Relaxed structures: Fm-3m Ni(100) on I4/mmm SnF4(001)

5 cells of Ni(100) on 2 of SnF4(001), with [031] along [110]; the film is strained by +4.8% and +4.8% in the plane and −5.3% along its normal. The learned potential PET-MAD placed the film on the substrate, for up to three pairs of terminations. DFT then relaxed up to 6 Å on each side of the interface, with the rest of the substrate held and the rest of the film rigid, and the same atoms of each slab alone.

The interface (F40Ni35Sn10), relaxed in r2SCAN+rVV10:
85
Lattice="4.0647 4.0647 0 -4.0647 4.0647 0 0 0 44.8" pbc="T T F"
F -0.011 4.065 6.951
F 4.053 4.065 6.951
F -0.002 2.03 8.813
F -2.037 4.061 8.813
Sn -0.004 4.061 8.828
F 2.028 4.061 8.813
Sn 4.061 4.061 8.828
F -0.002 6.095 8.813
F -0.004 4.067 10.718
F 4.061 4.067 10.718
F -2.034 2.034 10.851
F 2.03 2.034 10.851
Sn -2.032 2.032 12.743
F 0 2.032 12.743
Sn 2.032 2.032 12.743
F -2.032 4.065 12.743
F 2.032 4.065 12.743
F 0 6.097 12.743
F 0 0 14.646
F -2.032 2.032 14.643
F 2.032 2.032 14.643
F 0 4.065 14.646
Sn 0 0 16.546
F 0 2.032 16.546
F -2.032 4.065 16.546
Sn 0 4.065 16.546
F 2.032 4.065 16.546
F 0 6.097 16.546
F 0 0 18.446
F -2.032 2.032 18.448
F 2.032 2.032 18.448
F 0 4.065 18.446
Sn -2.032 2.032 20.349
F 0 2.032 20.349
Sn 2.032 2.032 20.349
F -2.032 4.065 20.349
F 2.032 4.065 20.349
F 0 6.097 20.349
F -0.053 4.035 22.215
F -4.006 4.111 22.21
F -2.024 6.103 22.259
F 2.03 6.088 22.258
Sn 0.015 0.015 24.118
Sn 0.01 4.076 24.123
F 2.044 4.064 24.203
F 0.026 6.107 24.252
F 0 2.043 24.402
F -2.021 4.097 24.435
F 3.958 3.962 26.115
F 0.157 4.148 26.12
Ni -0.04 2.164 28.048
Ni 3.173 3.774 27.979
Ni 0.811 4.651 27.98
Ni -2.443 2.958 28.062
Ni -1.693 5.441 28.08
Ni 1.604 2.985 29.61
Ni -0.843 3.791 29.61
Ni -3.3 4.615 29.607
Ni 2.393 5.421 29.61
Ni -0.037 6.232 29.617
Ni -0.037 2.172 31.266
Ni -2.482 2.984 31.258
Ni 3.218 3.802 31.259
Ni 0.777 4.6 31.258
Ni -1.659 5.415 31.259
Ni 1.589 2.981 32.888
Ni -0.85 3.794 32.888
Ni -3.288 4.607 32.888
Ni 2.402 5.42 32.888
Ni -0.037 6.233 32.888
Ni -0.037 2.168 34.53
Ni -2.475 2.981 34.53
Ni 3.215 3.794 34.53
Ni 0.776 4.607 34.53
Ni -1.663 5.42 34.53
Ni 1.589 2.981 36.173
Ni -0.85 3.794 36.173
Ni -3.288 4.607 36.173
Ni 2.402 5.42 36.173
Ni -0.037 6.233 36.173
Ni -0.037 2.168 37.816
Ni -2.475 2.981 37.816
Ni 3.215 3.794 37.816
Ni 0.776 4.607 37.816
Ni -1.663 5.42 37.816

The strained slab of Fm-3m Ni(100) alone (Ni35), relaxed in r2SCAN+rVV10:
35
Lattice="4.0647 4.0647 0 -4.0647 4.0647 0 0 0 23.04" pbc="T T F"
Ni -0.034 2.163 6.675
Ni -2.473 2.975 6.675
Ni 3.218 3.788 6.675
Ni 0.779 4.601 6.675
Ni -1.66 5.414 6.675
Ni 1.592 2.975 8.227
Ni -0.847 3.788 8.227
Ni -3.286 4.601 8.227
Ni 2.405 5.414 8.227
Ni -0.034 6.227 8.227
Ni -0.034 2.163 9.884
Ni -2.473 2.975 9.884
Ni 3.218 3.788 9.884
Ni 0.779 4.601 9.884
Ni -1.66 5.414 9.884
Ni 1.592 2.975 11.52
Ni -0.847 3.788 11.52
Ni -3.286 4.601 11.52
Ni 2.405 5.414 11.52
Ni -0.034 6.227 11.52
Ni -0.034 2.163 13.163
Ni -2.473 2.975 13.163
Ni 3.218 3.788 13.163
Ni 0.779 4.601 13.163
Ni -1.66 5.414 13.163
Ni 1.592 2.975 14.806
Ni -0.847 3.788 14.806
Ni -3.286 4.601 14.806
Ni 2.405 5.414 14.806
Ni -0.034 6.227 14.806
Ni -0.034 2.163 16.449
Ni -2.473 2.975 16.449
Ni 3.218 3.788 16.449
Ni 0.779 4.601 16.449
Ni -1.66 5.414 16.449
